Relaxed structures from a DFT study of an O vacancy near the interface of amorphous HfO2 on amorphous InGaZnO4

They can include metastable forms and reference structures, such as a clean host or a free molecule. Learned potentials proposed many of the starting structures, and made any amorphous part.

A reaction's end (Ga20H2Hf40In20O159Zn20, charge +2), relaxed in r2SCAN:
261
Lattice="11 0 0 0 11 0 0 0 26.3517" pbc="T T T"
O 7.888 1.027 0.035
O 6.059 8.392 0.07
In 1.711 9.321 0.231
O 4.37 5.702 0.425
O 5.179 0.08 0.46
Ga 0.854 4.339 0.712
O 3.429 8.271 0.656
In 9.53 2.152 0.894
O 10.363 5.593 0.865
Zn 5.215 2.018 0.986
O 0.202 7.962 1.115
O 7.621 9.768 1.516
Zn 6.973 7.499 1.566
O 7.174 5.429 1.659
In 4.827 9.568 1.816
O 0.73 10.298 1.845
In 1.874 1.042 1.919
In 9.686 9.558 1.854
Zn 7.248 0.584 2.049
O 0.736 2.836 1.975
O 1.828 5.369 1.977
O 3.652 2.15 2.196
Ga 8.984 5.506 2.216
In 3.616 6.603 2.181
O 6.619 2.418 2.327
O 8.777 7.452 2.289
Ga 0.64 6.773 2.475
O 9.233 0.859 2.648
O 9.212 3.66 2.629
O 5.345 7.739 2.749
Zn 6.166 4.205 2.829
O 3.19 10.442 2.832
Zn 2.934 3.782 2.862
O 1.978 7.826 3.132
O 4.506 4.884 3.441
O 5.838 10.854 3.391
O 10.445 5.926 3.632
Ga 1.603 9.614 3.575
Zn 4.221 0.934 3.712
Zn 8.128 2.432 3.817
In 0.08 3.836 3.783
O 10.319 9.282 3.922
O 1.212 0.606 4.099
O 7.65 5.954 4.495
In 9.097 7.594 4.496
In 10.175 0.367 4.586
O 1.978 3.973 4.556
In 5.767 7.129 4.695
Ga 6.817 10.346 4.834
O 6.777 3.205 5.038
O 3.656 6.79 4.959
O 7.253 8.611 4.978
O 8.16 0.626 5.238
O 10.171 2.612 5.182
O 3.72 1.721 5.395
O 2.043 9.424 5.447
In 3.635 4.76 5.518
Ga 7.252 4.77 5.843
In 2.008 0.612 6.094
Zn 5.418 2.131 6.055
Ga 2.973 7.989 6.121
O 5.96 0.065 6.325
O 5.619 5.539 6.284
O 9.889 7.519 6.457
O 10.939 10.741 6.497
O 4.719 8.472 6.699
Zn 0.367 8.802 6.714
Ga 10.6 3.022 6.922
Ga 7.709 0.94 7.076
O 0.045 4.741 7.366
O 8.308 4.885 7.362
O 1.781 7.424 7.399
O 3.212 4.406 7.532
Ga 9.746 6.073 7.528
Ga 4.869 10.124 7.475
O 0.957 1.901 7.63
Zn 5.545 6.949 7.617
O 6.43 2.205 7.715
O 3.147 10.752 7.742
O 9.157 2.16 7.778
Zn 1.708 5.581 8
O 8.438 10.582 8.102
In 10.373 0.382 8.441
O 7.162 7.239 8.645
O 0.599 9.552 8.832
In 7.75 3.477 8.872
O 5.758 10.354 9.05
O 4.378 6.449 9.09
Zn 1.997 2.291 9.159
Ga 4.128 4.514 9.187
O 10.258 6.615 9.281
In 7.55 9.149 9.259
Ga 2.376 10.024 9.274
Zn 5.456 1.339 9.416
O 3.903 2.658 9.561
O 6.035 4.532 9.925
Ga 10.906 8.271 9.963
O 2.348 5.35 10.056
O 3.591 8.905 10.078
O 2.106 0.463 10.341
O 7.052 2.069 10.296
O 9.979 0.887 10.428
In 6.114 6.598 10.388
Ga 3.065 7.106 10.455
O 9.275 8.907 10.569
O 8.846 4.046 10.67
Ga 9.591 5.737 10.784
O 1.283 2.76 10.941
O 1.342 7.883 11.067
O 6.446 8.613 11.067
Ga 4.903 9.739 11.194
O 5.035 0.583 11.281
In 8.157 0.735 11.333
H 8.345 6.516 11.422
Zn 0.57 0.684 11.521
In 3.404 1.821 11.562
Ga 1.702 4.409 11.604
Zn 6.82 3.491 11.662
O 4.428 6.689 11.732
O 10.976 5.221 11.884
O 3.487 3.899 12.171
In 9.874 3.279 12.456
H 6.879 7.876 12.502
O 0.107 9.892 12.566
In 9.068 8.826 12.652
O 7.959 2.214 12.893
Ga 4.441 5.275 12.856
O 4.406 9.416 12.949
Ga 1.129 8.32 12.952
O 7.834 10.514 12.952
O 6.242 4.686 13.07
O 10.851 1.615 13.184
O 2.646 1.04 13.339
O 2.069 6.721 13.442
O 10.456 7.49 13.434
O 7.318 7.735 13.394
O 1.197 3.971 13.578
Zn 7.763 5.849 13.829
O 9.387 4.684 13.975
Zn 5.897 9.111 14.1
Zn 10.564 10.861 14.081
Hf 0.304 5.744 14.168
Zn 3.312 10.394 14.167
Hf 1.488 2.214 14.469
Hf 7.454 1.026 14.59
O 4.292 5.535 14.694
O 1.922 8.931 14.683
O 5.67 2.229 15.077
Hf 3.119 7.224 15.253
O 9.06 10.964 15.271
Hf 5.667 4.236 15.395
O 4.867 8.215 15.51
O 6.26 10.584 15.476
O 0.761 0.393 15.574
O 8.441 2.399 15.732
O 7.338 5.236 15.661
O 1.712 5.745 15.817
O 2.901 2.729 15.861
O 0.096 2.849 15.899
O 10.248 6.026 15.928
O 3.41 10.809 16.072
Hf 9.221 4.299 16.197
Hf 10.008 1.213 16.583
Hf 4.442 1.384 16.571
Hf 1.332 9.738 16.725
O 7.596 7.847 16.87
Hf 6.041 9.106 17.045
O 2.47 7.901 17.117
O 10.856 8.273 17.096
O 5.365 4.235 17.301
Hf 1.751 3.368 17.523
Hf 0.658 6.439 17.459
O 10.889 4.342 17.676
O 10.377 10.594 17.762
O 8.315 4.591 17.942
O 5.851 1.452 17.994
O 5.207 7.473 18.044
Hf 9.053 8.683 18.112
Hf 6.8 6.1 18.152
O 9.284 1.929 18.315
O 3.451 2.289 18.28
O 7.6 10.099 18.282
O 2.189 10.283 18.363
O 0.977 1.945 18.625
O 2.124 5.153 18.56
O 4.969 9.989 18.599
Hf 3.553 8.498 19.039
Hf 5.238 3.225 19.181
O 8.139 7.17 19.233
Hf 9.817 3.716 19.305
O 10.587 6.184 19.303
Hf 6.291 0.244 19.727
Hf 9.827 0.38 19.655
Hf 2.576 0.821 19.72
O 5.852 5.251 19.678
O 1.66 7.768 19.663
O 10.007 9.095 19.894
O 6.85 2.486 20.172
O 4.566 1.279 20.37
Hf 1.371 5.775 20.384
O 8.628 4.728 20.514
O 0.602 0.178 20.639
O 2.99 9.916 20.621
O 8.146 0.049 20.708
O 0.401 4.045 20.7
O 4.254 7.588 20.682
O 9.741 2.146 20.769
O 4.165 3.83 20.79
Hf 9.257 6.614 20.939
Hf 0.812 9.112 21.053
O 2.28 2.033 21.368
O 5.999 9.95 21.45
Hf 4.658 5.716 21.599
O 0.152 7.038 21.738
Hf 7.511 3.553 21.76
O 7.942 7.819 21.844
Hf 0.401 2.26 21.905
O 2.531 5.923 21.99
Hf 4.124 2.337 22.336
O 6.505 5.222 22.271
Hf 4.189 9.224 22.277
Hf 7.92 9.772 22.34
O 10.107 9.574 22.518
O 2.092 8.674 22.602
O 4.018 0.227 22.836
O 8.944 5.607 22.84
O 6.155 2.418 22.874
O 5.094 7.391 23.098
O 8.71 2.896 23.249
O 4.149 4.291 23.208
O 0.62 0.823 23.449
O 0.414 3.418 23.531
Hf 1.524 6.957 23.47
Hf 7.242 6.734 23.562
O 8.518 0.127 23.943
O 7.277 8.774 24.07
O 3.261 2.125 24.298
Hf 9.682 4.414 24.361
Hf 10.391 10.421 24.355
O 3.961 9.265 24.501
O 6.115 0.3 24.56
Hf 7.314 1.977 24.576
O 0.078 6.019 24.591
O 2.942 6.327 24.697
Hf 4.118 0.239 24.872
O 5.888 5.832 24.874
O 0.605 8.622 24.87
Hf 1.2 2.052 25.019
Hf 3.989 4.336 25.18
O 8.482 6.342 25.238
Hf 4.572 7.408 25.314
O 8.231 3.589 25.613
O 5.56 3.057 25.723
Hf 7.263 10.009 25.768
O 10.783 0.787 25.905
O 10.732 3.325 25.92
Hf 10.143 7.276 25.861
O 9.292 9.252 25.876
O 2.249 3.683 26.016
O 2.373 0.388 26.111
Zn 6.838 4.809 26.224

A reaction's end (Ga20H2Hf40In20O159Zn20, charge +2), relaxed in r2SCAN:
261
Lattice="11 0 0 0 11 0 0 0 26.3517" pbc="T T T"
O 7.884 1.032 0.037
O 6.068 8.412 0.07
In 1.722 9.338 0.217
O 4.389 5.735 0.437
O 5.179 0.097 0.467
Ga 0.88 4.376 0.702
O 3.435 8.291 0.678
In 9.511 2.189 0.87
O 10.381 5.624 0.873
Zn 5.212 2.036 0.974
O 0.211 7.992 1.11
O 7.628 9.785 1.523
O 7.199 5.466 1.649
Zn 6.986 7.541 1.576
In 4.818 9.596 1.829
In 9.694 9.592 1.839
O 0.733 10.329 1.835
In 1.881 1.066 1.905
Zn 7.247 0.605 2.036
O 0.796 2.895 1.997
O 1.847 5.419 1.96
O 3.66 2.167 2.193
Ga 9.004 5.536 2.213
In 3.638 6.63 2.208
O 6.623 2.446 2.317
O 8.791 7.482 2.297
Ga 0.648 6.8 2.469
O 9.22 3.687 2.637
O 9.227 0.909 2.653
Zn 2.886 3.794 2.827
Zn 6.156 4.243 2.754
O 5.369 7.778 2.771
O 3.182 10.472 2.851
O 1.967 7.856 3.161
O 4.497 4.857 3.393
O 5.84 10.894 3.396
O 10.453 5.953 3.634
Ga 1.567 9.651 3.559
Zn 4.219 0.971 3.716
Zn 8.087 2.481 3.795
In 0.08 3.862 3.789
O 10.329 9.334 3.914
O 1.195 0.664 4.096
O 7.641 6.014 4.522
In 9.112 7.634 4.48
In 10.165 0.421 4.589
O 1.977 4.038 4.564
In 5.809 7.208 4.739
Ga 6.825 10.407 4.838
O 3.708 6.79 4.887
O 7.291 8.682 5.003
O 6.773 3.246 5.061
O 10.215 2.693 5.249
O 8.158 0.689 5.251
O 3.728 1.761 5.404
In 3.71 4.738 5.441
O 2.022 9.466 5.424
Ga 7.255 4.814 5.86
Ga 2.955 8.001 5.988
In 1.994 0.658 6.081
Zn 5.43 2.162 6.08
O 5.946 0.105 6.332
O 5.613 5.569 6.321
O 9.928 7.521 6.424
O 10.925 10.763 6.498
O 4.684 8.481 6.668
Zn 0.38 8.822 6.72
Ga 10.629 3.056 6.994
Ga 7.717 0.987 7.09
O 8.378 4.901 7.326
O 1.81 7.388 7.28
Ga 4.812 10.15 7.432
O 3.321 4.318 7.473
Ga 9.763 6.127 7.539
O 0.983 1.913 7.651
O 6.463 2.269 7.747
O 0.058 4.72 7.734
Zn 5.338 6.94 7.683
O 3.086 10.745 7.719
O 9.18 2.149 7.782
Zn 1.901 5.584 7.915
O 8.39 10.607 8.13
In 10.358 0.371 8.443
O 6.976 7.25 8.649
O 0.539 9.511 8.828
In 7.886 3.521 8.92
Ga 4.405 4.348 9.018
O 5.666 10.382 9.024
Zn 2.048 2.251 9.167
O 4.189 6.255 9.175
In 7.463 9.149 9.233
Ga 2.324 9.97 9.24
O 10.222 6.719 9.273
Zn 5.544 1.341 9.416
O 3.965 2.613 9.536
O 6.14 4.561 9.875
O 1.806 5.434 10.039
O 3.538 8.814 9.993
Ga 10.856 5.197 10.121
Ga 10.785 8.333 10.059
O 2.106 0.4 10.341
O 7.141 2.106 10.335
O 9.41 4.016 10.33
O 10.008 0.861 10.431
In 6.008 6.649 10.446
Ga 2.894 7.059 10.501
O 9.141 8.935 10.611
O 1.387 2.729 10.962
H 8.334 5.818 10.989
O 6.351 8.668 11.002
O 1.262 7.944 11.116
Ga 4.835 9.763 11.097
O 5.073 0.604 11.287
In 8.204 0.667 11.36
H 8.098 6.33 11.493
Zn 0.576 0.611 11.564
In 3.392 1.752 11.568
Zn 6.617 3.298 11.772
O 4.315 6.675 11.759
Ga 1.785 4.28 11.857
O 0.075 5.107 11.982
O 3.599 3.893 12.059
In 9.796 3.286 12.377
O 10.989 9.86 12.58
In 8.879 8.682 12.697
O 4.322 9.38 12.844
O 7.929 2.195 12.885
Ga 4.461 5.257 12.885
Ga 1.03 8.312 13.007
O 7.798 10.499 12.992
O 6.211 4.603 13.085
O 10.806 1.628 13.157
O 2.62 0.974 13.331
O 7.339 7.446 13.289
O 2.033 6.688 13.444
O 10.406 7.422 13.457
Zn 5.734 8.382 13.609
O 1.344 3.902 13.715
Zn 7.84 5.767 13.922
O 9.419 4.578 14.007
Zn 10.357 10.867 14.032
Hf 0.293 5.686 14.187
Zn 3.362 10.318 14.178
Hf 1.453 2.081 14.533
Hf 7.344 0.971 14.619
O 4.276 5.527 14.701
O 1.883 8.887 14.675
O 5.593 2.251 15.059
Hf 3.075 7.206 15.249
O 8.913 10.877 15.317
Hf 5.632 4.216 15.439
O 4.872 8.213 15.364
O 0.621 0.308 15.536
O 8.366 2.34 15.735
O 7.337 5.149 15.705
O 6.041 10.824 15.717
O 1.7 5.737 15.828
O 2.872 2.599 15.901
O 0.031 2.769 15.926
O 10.226 5.961 15.945
O 3.257 10.753 16.064
Hf 9.231 4.216 16.235
Hf 9.912 1.147 16.576
Hf 4.513 1.214 16.568
Hf 1.324 9.723 16.714
O 7.595 7.828 16.838
Hf 6.029 9.084 16.954
O 2.481 7.901 17.108
O 10.845 8.235 17.102
O 5.346 4.292 17.344
Hf 0.642 6.401 17.467
Hf 1.775 3.304 17.554
O 10.913 4.303 17.685
O 10.325 10.565 17.781
O 5.892 1.509 18.019
O 8.331 4.574 17.978
O 5.201 7.49 18.001
Hf 6.803 6.085 18.144
Hf 9.034 8.676 18.101
O 9.305 1.935 18.322
O 3.47 2.24 18.303
O 7.545 10.058 18.258
O 2.128 10.258 18.39
O 4.916 10.054 18.472
O 2.14 5.119 18.563
O 0.99 1.919 18.692
Hf 3.559 8.507 19.015
Hf 5.238 3.22 19.18
O 8.153 7.154 19.218
Hf 9.841 3.722 19.331
O 10.604 6.136 19.322
Hf 6.304 0.247 19.685
Hf 9.866 0.383 19.666
Hf 2.602 0.806 19.723
O 5.873 5.268 19.699
O 1.681 7.744 19.652
O 10.015 9.055 19.899
O 6.861 2.495 20.18
O 4.593 1.271 20.383
Hf 1.403 5.756 20.383
O 8.664 4.736 20.556
O 3.028 9.902 20.607
O 8.161 0.041 20.669
O 0.617 0.158 20.674
O 0.435 4.031 20.724
O 4.278 7.591 20.659
O 9.76 2.143 20.784
O 4.175 3.835 20.797
Hf 9.274 6.637 20.941
Hf 0.829 9.091 21.031
O 2.303 2.015 21.375
O 6.008 9.949 21.421
Hf 4.68 5.727 21.59
O 0.176 7.042 21.737
Hf 7.504 3.562 21.754
O 7.934 7.831 21.831
Hf 0.427 2.251 21.905
O 2.556 5.932 21.993
Hf 4.138 2.338 22.335
O 6.522 5.235 22.284
Hf 4.209 9.225 22.263
Hf 7.926 9.784 22.322
O 10.097 9.579 22.522
O 2.108 8.681 22.592
O 4.035 0.222 22.835
O 6.163 2.418 22.882
O 8.972 5.665 22.866
O 5.107 7.406 23.095
O 4.167 4.296 23.214
O 8.704 2.933 23.254
O 0.638 0.826 23.462
O 0.418 3.417 23.535
Hf 1.543 6.968 23.464
Hf 7.255 6.755 23.561
O 8.521 0.154 23.933
O 7.294 8.794 24.065
O 3.269 2.123 24.296
Hf 10.391 10.44 24.345
Hf 9.703 4.426 24.353
O 3.953 9.268 24.514
O 6.119 0.309 24.565
Hf 7.316 1.989 24.574
O 0.098 6.033 24.599
O 2.957 6.338 24.703
Hf 4.122 0.242 24.866
O 5.897 5.849 24.874
O 0.611 8.642 24.864
Hf 1.213 2.068 25.024
Hf 4.017 4.359 25.181
O 8.485 6.355 25.262
Hf 4.58 7.423 25.326
O 8.268 3.584 25.637
O 5.584 3.075 25.72
Hf 7.267 10.021 25.765
O 10.777 0.819 25.908
O 10.759 3.356 25.932
Hf 10.154 7.294 25.856
O 9.299 9.273 25.878
O 2.277 3.697 26.019
O 2.376 0.403 26.114
Zn 6.893 4.852 26.201

A reaction's end (Ga20H2Hf40In20O159Zn20, charge +2), relaxed in r2SCAN:
261
Lattice="11 0 0 0 11 0 0 0 26.3517" pbc="T T T"
O 7.871 1.047 0.055
O 6.055 8.41 0.1
In 1.727 9.325 0.236
O 4.385 5.712 0.441
O 5.181 0.096 0.462
Ga 0.88 4.352 0.716
O 3.441 8.277 0.671
In 9.528 2.18 0.879
O 10.387 5.609 0.887
Zn 5.233 2.031 0.989
O 0.218 7.976 1.122
O 7.629 9.785 1.534
Zn 6.984 7.518 1.585
O 7.191 5.448 1.673
In 4.845 9.581 1.821
In 9.703 9.586 1.848
O 0.75 10.312 1.849
In 1.889 1.06 1.903
O 0.765 2.861 1.986
O 1.848 5.383 1.991
Zn 7.266 0.609 2.06
O 3.665 2.173 2.196
Ga 9.002 5.525 2.229
In 3.637 6.621 2.197
O 8.792 7.471 2.297
O 6.617 2.44 2.355
Ga 0.657 6.788 2.481
O 9.254 0.877 2.633
O 9.228 3.679 2.636
Zn 6.168 4.235 2.83
O 5.363 7.759 2.778
O 3.208 10.464 2.832
Zn 2.949 3.794 2.89
O 1.99 7.842 3.15
O 5.849 10.876 3.397
O 4.515 4.905 3.47
O 10.461 5.948 3.646
Ga 1.625 9.637 3.573
Zn 4.235 0.96 3.707
Zn 8.135 2.474 3.822
In 0.106 3.863 3.783
O 10.33 9.316 3.923
O 1.226 0.635 4.093
O 7.668 5.999 4.524
In 9.112 7.633 4.489
In 10.188 0.4 4.573
O 1.998 4.006 4.589
In 5.795 7.177 4.735
Ga 6.833 10.39 4.841
O 3.688 6.837 4.976
O 7.276 8.659 5.013
O 6.8 3.255 5.064
O 8.166 0.685 5.222
O 10.192 2.636 5.175
O 3.737 1.754 5.391
O 2.075 9.466 5.449
In 3.653 4.813 5.543
Ga 7.271 4.818 5.875
Zn 5.428 2.188 6.045
In 2.017 0.659 6.08
Ga 3.006 8.036 6.134
O 5.973 0.112 6.335
O 5.647 5.6 6.33
O 9.911 7.568 6.447
O 10.956 10.773 6.493
Zn 0.395 8.841 6.708
O 4.745 8.493 6.769
Ga 10.62 3.053 6.91
Ga 7.721 1.017 7.056
O 0.097 4.77 7.329
O 8.349 4.925 7.385
O 1.809 7.479 7.406
Ga 9.805 6.101 7.481
Ga 4.863 10.18 7.472
O 0.974 1.938 7.623
O 3.279 4.535 7.581
O 6.434 2.275 7.717
Zn 5.554 6.959 7.719
O 3.146 10.811 7.734
O 9.172 2.194 7.762
Zn 1.727 5.647 8.028
O 8.441 10.633 8.053
In 10.383 0.416 8.428
O 7.184 7.24 8.73
O 0.607 9.578 8.848
In 7.778 3.504 8.899
O 5.729 10.435 9.062
Zn 1.963 2.344 9.18
O 10.408 6.63 9.221
In 7.552 9.192 9.157
Ga 4.165 4.577 9.261
O 4.508 6.481 9.282
Ga 2.375 10.066 9.252
Zn 5.457 1.44 9.403
O 3.883 2.727 9.581
Ga 10.942 8.302 9.998
O 3.612 8.95 10.025
O 6.116 4.547 10.071
O 2.386 5.44 10.083
O 2.089 0.504 10.335
O 7.126 2.026 10.27
O 10.029 0.845 10.428
O 9.096 3.924 10.536
Ga 3.135 7.177 10.518
O 9.272 8.895 10.513
Ga 9.701 5.629 10.604
In 6.28 6.646 10.591
O 1.196 2.835 10.925
O 6.531 8.812 11.031
O 1.38 7.905 11.12
Ga 4.944 9.896 11.059
H 8.448 6.429 11.197
O 5.045 0.725 11.289
In 8.22 0.698 11.348
Zn 0.575 0.485 11.57
In 3.338 1.84 11.577
Ga 1.69 4.46 11.573
Zn 6.699 3.3 11.715
O 0.01 5.322 11.892
O 4.479 6.742 11.911
O 3.431 3.92 12.137
In 9.95 3.173 12.382
In 8.511 8.605 12.427
H 10.404 6.796 12.499
O 0.089 9.825 12.588
O 4.322 9.44 12.759
O 7.95 2.168 12.89
Ga 4.456 5.181 12.883
Ga 1.108 8.341 12.992
O 7.941 10.508 13.007
O 7.146 7.204 13.063
O 10.803 1.483 13.173
O 6.157 4.457 13.151
O 2.642 0.96 13.321
O 10.288 7.386 13.278
Zn 5.463 8.083 13.396
O 1.931 6.662 13.508
O 1.142 3.822 13.568
Zn 7.805 5.598 13.793
O 9.432 4.538 13.95
Zn 10.272 10.73 14.015
Hf 0.337 5.538 14.243
Zn 3.4 10.311 14.158
Hf 1.44 2.03 14.5
Hf 7.386 0.993 14.639
O 4.238 5.488 14.706
O 1.886 8.85 14.695
O 5.629 2.249 15.086
O 4.787 8.142 15.236
Hf 3.01 7.124 15.297
Hf 5.639 4.217 15.435
O 8.938 10.891 15.38
O 0.66 0.293 15.517
O 8.392 2.357 15.745
O 7.337 5.186 15.66
O 6.071 10.822 15.709
O 2.871 2.59 15.846
O 0.056 2.785 15.902
O 1.696 5.578 15.874
O 10.223 5.977 15.904
O 3.357 10.687 16.054
Hf 9.191 4.23 16.239
Hf 4.518 1.237 16.553
Hf 9.98 1.153 16.595
Hf 1.31 9.726 16.735
O 7.548 8.122 16.822
Hf 5.835 9.033 16.767
O 2.42 7.849 17.113
O 10.818 8.24 17.111
O 5.369 4.273 17.354
Hf 1.775 3.351 17.497
Hf 0.601 6.395 17.494
O 10.882 4.32 17.657
O 10.484 10.59 17.807
O 5.104 7.388 17.874
O 5.851 1.458 18.035
O 8.294 4.606 17.96
Hf 9.04 8.764 18.117
Hf 6.723 6.079 18.195
O 9.328 1.984 18.303
O 3.466 2.267 18.264
O 2.248 10.262 18.346
O 5.106 9.909 18.51
O 1.02 1.964 18.637
O 2.108 5.14 18.57
O 7.966 10.411 18.55
Hf 3.551 8.494 19.036
Hf 5.207 3.19 19.181
O 8.105 7.197 19.159
Hf 9.833 3.777 19.336
O 10.579 6.117 19.312
Hf 9.669 0.412 19.655
Hf 2.552 0.834 19.699
O 5.841 5.269 19.721
O 1.655 7.759 19.657
Hf 6.314 0.24 19.761
O 9.975 8.933 19.957
O 6.842 2.488 20.166
O 4.556 1.269 20.366
Hf 1.387 5.766 20.406
O 8.618 4.784 20.533
O 0.518 0.156 20.603
O 4.264 7.572 20.648
O 3.009 9.913 20.6
O 0.424 4.031 20.724
O 9.696 2.196 20.765
O 4.15 3.823 20.799
O 8.11 0.164 20.922
Hf 9.251 6.697 20.915
Hf 0.779 9.113 21.042
O 2.263 1.993 21.381
O 5.98 9.92 21.435
Hf 4.664 5.709 21.625
Hf 7.524 3.537 21.745
O 0.16 7.021 21.74
O 7.89 7.825 21.841
Hf 0.379 2.231 21.892
O 2.546 5.934 22.007
Hf 4.118 2.329 22.335
O 6.512 5.198 22.294
Hf 4.178 9.224 22.267
Hf 7.898 9.773 22.397
O 2.078 8.687 22.589
O 10.075 9.546 22.556
O 4.024 0.218 22.835
O 6.152 2.414 22.869
O 8.966 5.655 22.853
O 5.084 7.384 23.089
O 4.149 4.287 23.221
O 8.702 2.905 23.26
O 0.611 0.811 23.45
O 0.406 3.4 23.52
Hf 1.528 6.973 23.478
Hf 7.254 6.721 23.562
O 8.516 0.113 24.005
O 7.264 8.754 24.112
O 3.258 2.112 24.293
Hf 9.691 4.423 24.35
Hf 10.396 10.417 24.372
O 3.953 9.262 24.505
O 6.118 0.297 24.557
Hf 7.3 1.99 24.583
O 0.092 6.022 24.604
O 2.949 6.343 24.712
Hf 4.12 0.238 24.872
O 5.893 5.841 24.883
O 0.613 8.624 24.881
Hf 1.201 2.063 25.009
Hf 4.008 4.349 25.192
O 8.489 6.331 25.263
Hf 4.583 7.42 25.321
O 8.25 3.59 25.627
O 5.574 3.059 25.717
Hf 7.27 10.023 25.788
O 10.783 0.809 25.912
O 10.752 3.352 25.922
Hf 10.152 7.274 25.875
O 9.301 9.252 25.904
O 2.268 3.685 26.016
O 2.375 0.39 26.111
Zn 6.883 4.846 26.224
